Relaxed structures from a DFT study of CCHCHCHCC adsorbed on Cu(111)

They can include metastable forms and reference structures, such as a clean host or a free molecule. Learned potentials proposed many of the starting structures, and made any amorphous part.

A slab (C6Cu64H3), relaxed in rev-vdW-DF2 with the first 32 atoms held:
73
Lattice="10.2041 0 0 -5.102 8.837 0 0 0 25" pbc="T T F"
Cu 1.276 0.736 6
Cu 3.826 0.736 6
Cu 6.378 0.736 6
Cu 8.929 0.736 6
Cu 0 2.946 6
Cu 2.551 2.946 6
Cu 5.102 2.946 6
Cu 7.653 2.946 6
Cu -1.276 5.155 6
Cu 1.275 5.155 6
Cu 3.826 5.155 6
Cu 6.378 5.155 6
Cu -2.551 7.364 6
Cu 0 7.364 6
Cu 2.551 7.364 6
Cu 5.102 7.364 6
Cu 0 0 8.083
Cu 2.551 0 8.083
Cu 5.102 0 8.083
Cu 7.653 0 8.083
Cu -1.276 2.209 8.083
Cu 1.275 2.209 8.083
Cu 3.826 2.209 8.083
Cu 6.378 2.209 8.083
Cu -2.551 4.418 8.083
Cu 0 4.418 8.083
Cu 2.551 4.418 8.083
Cu 5.102 4.418 8.083
Cu -3.827 6.628 8.083
Cu -1.276 6.628 8.083
Cu 1.276 6.628 8.083
Cu 3.826 6.628 8.083
Cu -0.039 1.486 10.137
Cu 7.62 1.488 10.136
Cu 1.248 3.699 10.148
Cu -0.023 5.915 10.133
Cu -1.294 8.115 10.137
Cu 3.795 8.114 10.141
Cu 2.527 1.489 10.151
Cu 5.077 1.518 10.176
Cu -1.306 3.713 10.16
Cu 3.803 3.699 10.153
Cu 6.347 3.711 10.169
Cu -2.58 5.905 10.16
Cu 2.552 5.898 10.172
Cu 5.091 5.897 10.169
Cu -3.839 8.111 10.162
Cu 1.22 8.108 10.168
Cu 1.215 0.774 12.207
Cu 3.792 0.785 12.188
Cu 6.342 0.752 12.203
Cu 8.877 0.752 12.223
Cu -0.033 2.943 12.207
Cu 2.481 2.945 12.201
Cu 7.636 2.928 12.186
Cu -1.267 5.114 12.247
Cu 1.257 5.164 12.19
Cu 2.498 7.388 12.205
Cu 5.045 7.424 12.189
Cu 5.054 2.947 12.293
Cu 3.769 5.179 12.299
Cu 6.471 5.251 12.285
Cu -0.049 7.39 12.317
Cu -2.611 7.469 12.254
C -1.43 6.571 13.505
C 5.096 4.447 13.571
C 5.943 4.947 14.397
C -1.525 6.61 14.88
H -0.736 7.188 15.386
C 6.568 5.327 15.572
C -2.466 6.042 15.78
H 6.031 5.021 16.477
H -2.234 6.222 16.832

A slab (C6Cu64H3), relaxed in rev-vdW-DF2 with the first 32 atoms held:
73
Lattice="10.2041 0 0 -5.102 8.837 0 0 0 25" pbc="T T F"
Cu 1.276 0.736 6
Cu 3.826 0.736 6
Cu 6.378 0.736 6
Cu 8.929 0.736 6
Cu 0 2.946 6
Cu 2.551 2.946 6
Cu 5.102 2.946 6
Cu 7.653 2.946 6
Cu -1.276 5.155 6
Cu 1.275 5.155 6
Cu 3.826 5.155 6
Cu 6.378 5.155 6
Cu -2.551 7.364 6
Cu 0 7.364 6
Cu 2.551 7.364 6
Cu 5.102 7.364 6
Cu 0 0 8.083
Cu 2.551 0 8.083
Cu 5.102 0 8.083
Cu 7.653 0 8.083
Cu -1.276 2.209 8.083
Cu 1.275 2.209 8.083
Cu 3.826 2.209 8.083
Cu 6.378 2.209 8.083
Cu -2.551 4.418 8.083
Cu 0 4.418 8.083
Cu 2.551 4.418 8.083
Cu 5.102 4.418 8.083
Cu -3.827 6.628 8.083
Cu -1.276 6.628 8.083
Cu 1.276 6.628 8.083
Cu 3.826 6.628 8.083
Cu -0.032 1.496 10.142
Cu -1.315 3.698 10.149
Cu 1.241 3.704 10.133
Cu 2.522 5.911 10.145
Cu -3.852 8.121 10.148
Cu -1.298 8.119 10.14
Cu 1.246 8.123 10.135
Cu 3.794 8.123 10.143
Cu 2.538 1.48 10.173
Cu 5.072 1.495 10.166
Cu 7.603 1.501 10.181
Cu 3.808 3.692 10.16
Cu 6.342 3.693 10.154
Cu -2.594 5.896 10.165
Cu -0.036 5.928 10.158
Cu 5.091 5.899 10.171
Cu 1.22 0.763 12.215
Cu 8.909 0.757 12.202
Cu -0.031 2.969 12.208
Cu 2.476 2.974 12.202
Cu -1.281 5.185 12.193
Cu 1.241 5.175 12.201
Cu 3.761 5.191 12.205
Cu -2.606 7.383 12.182
Cu 2.538 7.38 12.202
Cu 5.066 7.396 12.21
Cu 3.742 0.759 12.287
Cu 6.375 0.762 12.262
Cu 5 2.954 12.254
Cu 7.656 2.979 12.257
Cu 6.345 5.205 12.3
Cu -0.047 7.36 12.275
C 5.089 0.034 13.516
C 6.322 3.785 13.601
C 6.023 2.986 14.54
C 4.874 0.043 14.877
H -0.728 7.994 15.296
C 5.767 2.282 15.704
C 5.237 1.014 15.853
H 5.986 2.833 16.626
H 5.059 0.708 16.887

A slab (C6Cu64H3), relaxed in rev-vdW-DF2 with the first 32 atoms held:
73
Lattice="10.2041 0 0 -5.102 8.837 0 0 0 25" pbc="T T F"
Cu 1.276 0.736 6
Cu 3.826 0.736 6
Cu 6.378 0.736 6
Cu 8.929 0.736 6
Cu 0 2.946 6
Cu 2.551 2.946 6
Cu 5.102 2.946 6
Cu 7.653 2.946 6
Cu -1.276 5.155 6
Cu 1.275 5.155 6
Cu 3.826 5.155 6
Cu 6.378 5.155 6
Cu -2.551 7.364 6
Cu 0 7.364 6
Cu 2.551 7.364 6
Cu 5.102 7.364 6
Cu 0 0 8.083
Cu 2.551 0 8.083
Cu 5.102 0 8.083
Cu 7.653 0 8.083
Cu -1.276 2.209 8.083
Cu 1.275 2.209 8.083
Cu 3.826 2.209 8.083
Cu 6.378 2.209 8.083
Cu -2.551 4.418 8.083
Cu 0 4.418 8.083
Cu 2.551 4.418 8.083
Cu 5.102 4.418 8.083
Cu -3.827 6.628 8.083
Cu -1.276 6.628 8.083
Cu 1.276 6.628 8.083
Cu 3.826 6.628 8.083
Cu -0.025 1.484 10.137
Cu 7.626 1.488 10.149
Cu -1.301 3.7 10.144
Cu 3.798 3.699 10.125
Cu -2.577 5.908 10.138
Cu -3.852 8.116 10.131
Cu 1.245 8.112 10.145
Cu 2.516 1.499 10.152
Cu 5.072 1.496 10.154
Cu 1.259 3.706 10.185
Cu 6.333 3.695 10.167
Cu -0.013 5.904 10.158
Cu 2.531 5.901 10.171
Cu 5.065 5.905 10.159
Cu -1.283 8.107 10.169
Cu 3.781 8.11 10.169
Cu 1.22 0.744 12.201
Cu 3.772 0.747 12.195
Cu 6.346 0.793 12.19
Cu 8.894 0.769 12.215
Cu -0.064 2.937 12.197
Cu 7.618 2.97 12.212
Cu -1.34 5.164 12.193
Cu 6.366 5.198 12.204
Cu -2.606 7.392 12.205
Cu 5.071 7.398 12.197
Cu 2.488 2.919 12.283
Cu 5.076 2.95 12.293
Cu 1.207 5.109 12.263
Cu 3.821 5.19 12.264
Cu -0.079 7.422 12.294
Cu 2.534 7.43 12.259
C 3.767 3.714 13.532
C 1.148 6.695 13.576
C 1.699 6.028 14.507
C 3.652 3.556 14.897
H 4.153 2.678 15.328
C 2.176 5.475 15.68
C 3.005 4.38 15.856
H 1.809 5.962 16.591
H 3.175 4.093 16.896

A slab (C6Cu64H3), relaxed in rev-vdW-DF2 with the first 32 atoms held:
73
Lattice="10.2041 0 0 -5.102 8.837 0 0 0 25" pbc="T T F"
Cu 1.276 0.736 6
Cu 3.826 0.736 6
Cu 6.378 0.736 6
Cu 8.929 0.736 6
Cu 0 2.946 6
Cu 2.551 2.946 6
Cu 5.102 2.946 6
Cu 7.653 2.946 6
Cu -1.276 5.155 6
Cu 1.275 5.155 6
Cu 3.826 5.155 6
Cu 6.378 5.155 6
Cu -2.551 7.364 6
Cu 0 7.364 6
Cu 2.551 7.364 6
Cu 5.102 7.364 6
Cu 0 0 8.083
Cu 2.551 0 8.083
Cu 5.102 0 8.083
Cu 7.653 0 8.083
Cu -1.276 2.209 8.083
Cu 1.275 2.209 8.083
Cu 3.826 2.209 8.083
Cu 6.378 2.209 8.083
Cu -2.551 4.418 8.083
Cu 0 4.418 8.083
Cu 2.551 4.418 8.083
Cu 5.102 4.418 8.083
Cu -3.827 6.628 8.083
Cu -1.276 6.628 8.083
Cu 1.276 6.628 8.083
Cu 3.826 6.628 8.083
Cu 5.073 1.493 10.136
Cu 7.626 1.492 10.142
Cu -2.582 5.899 10.132
Cu -0.028 5.906 10.148
Cu 5.081 5.899 10.137
Cu 1.245 8.127 10.137
Cu -0.01 1.479 10.169
Cu 2.511 1.484 10.169
Cu -1.281 3.677 10.172
Cu 1.249 3.694 10.154
Cu 3.775 3.681 10.175
Cu 6.344 3.725 10.168
Cu 2.526 5.904 10.151
Cu -3.853 8.118 10.16
Cu -1.317 8.111 10.16
Cu 3.813 8.105 10.163
Cu 3.834 0.759 12.186
Cu 6.339 0.772 12.223
Cu 8.849 0.754 12.189
Cu 5.072 2.967 12.203
Cu 7.608 2.977 12.205
Cu -1.291 5.164 12.19
Cu 1.242 5.215 12.201
Cu 3.768 5.159 12.188
Cu -2.51 7.376 12.245
Cu -0.013 7.394 12.207
Cu 2.489 7.397 12.208
Cu 1.24 0.606 12.284
Cu -0.048 2.981 12.301
Cu 2.527 2.986 12.292
Cu 6.332 5.181 12.315
Cu 4.984 7.361 12.255
C -3.849 6.784 13.502
C 1.254 2.197 13.571
C 1.251 1.209 14.393
C -3.921 6.845 14.879
H 6.181 5.873 15.385
C 1.241 0.478 15.568
C -3.893 7.945 15.777
H 1.244 1.097 16.473
H -3.927 7.654 16.83

A slab (C6Cu64H3), relaxed in rev-vdW-DF2 with the first 32 atoms held:
73
Lattice="10.2041 0 0 -5.102 8.837 0 0 0 25" pbc="T T F"
Cu 1.276 0.736 6
Cu 3.826 0.736 6
Cu 6.378 0.736 6
Cu 8.929 0.736 6
Cu 0 2.946 6
Cu 2.551 2.946 6
Cu 5.102 2.946 6
Cu 7.653 2.946 6
Cu -1.276 5.155 6
Cu 1.275 5.155 6
Cu 3.826 5.155 6
Cu 6.378 5.155 6
Cu -2.551 7.364 6
Cu 0 7.364 6
Cu 2.551 7.364 6
Cu 5.102 7.364 6
Cu 0 0 8.083
Cu 2.551 0 8.083
Cu 5.102 0 8.083
Cu 7.653 0 8.083
Cu -1.276 2.209 8.083
Cu 1.275 2.209 8.083
Cu 3.826 2.209 8.083
Cu 6.378 2.209 8.083
Cu -2.551 4.418 8.083
Cu 0 4.418 8.083
Cu 2.551 4.418 8.083
Cu 5.102 4.418 8.083
Cu -3.827 6.628 8.083
Cu -1.276 6.628 8.083
Cu 1.276 6.628 8.083
Cu 3.826 6.628 8.083
Cu -0.032 1.481 10.128
Cu 2.519 1.479 10.138
Cu 5.081 1.491 10.15
Cu -1.312 3.696 10.15
Cu 3.8 3.698 10.143
Cu -2.576 5.902 10.14
Cu 2.521 5.921 10.144
Cu -3.858 8.114 10.129
Cu 1.255 8.114 10.148
Cu 7.619 1.513 10.185
Cu 1.242 3.709 10.159
Cu 6.356 3.702 10.165
Cu -0.027 5.913 10.164
Cu 5.093 5.898 10.163
Cu -1.273 8.106 10.179
Cu 3.767 8.11 10.183
Cu 1.231 0.747 12.212
Cu 3.776 0.758 12.216
Cu 6.331 0.799 12.195
Cu 8.896 0.766 12.21
Cu -0.034 2.92 12.177
Cu 2.515 2.934 12.199
Cu 5.021 2.947 12.204
Cu 1.271 5.112 12.209
Cu -1.277 5.206 12.176
Cu 3.804 5.163 12.176
Cu -2.602 7.414 12.171
Cu 5.058 7.398 12.204
Cu 6.301 5.204 12.305
Cu -0.024 7.444 12.291
Cu 2.53 7.425 12.335
Cu 7.605 2.942 12.364
C -2.574 4.498 13.522
C 1.318 6.624 13.645
C -1.792 5.038 14.513
C 0.948 5.84 14.562
H -1.896 6.109 14.747
C -0.79 4.34 15.308
C 0.487 4.817 15.409
H -1.054 3.392 15.787
H 1.219 4.306 16.042
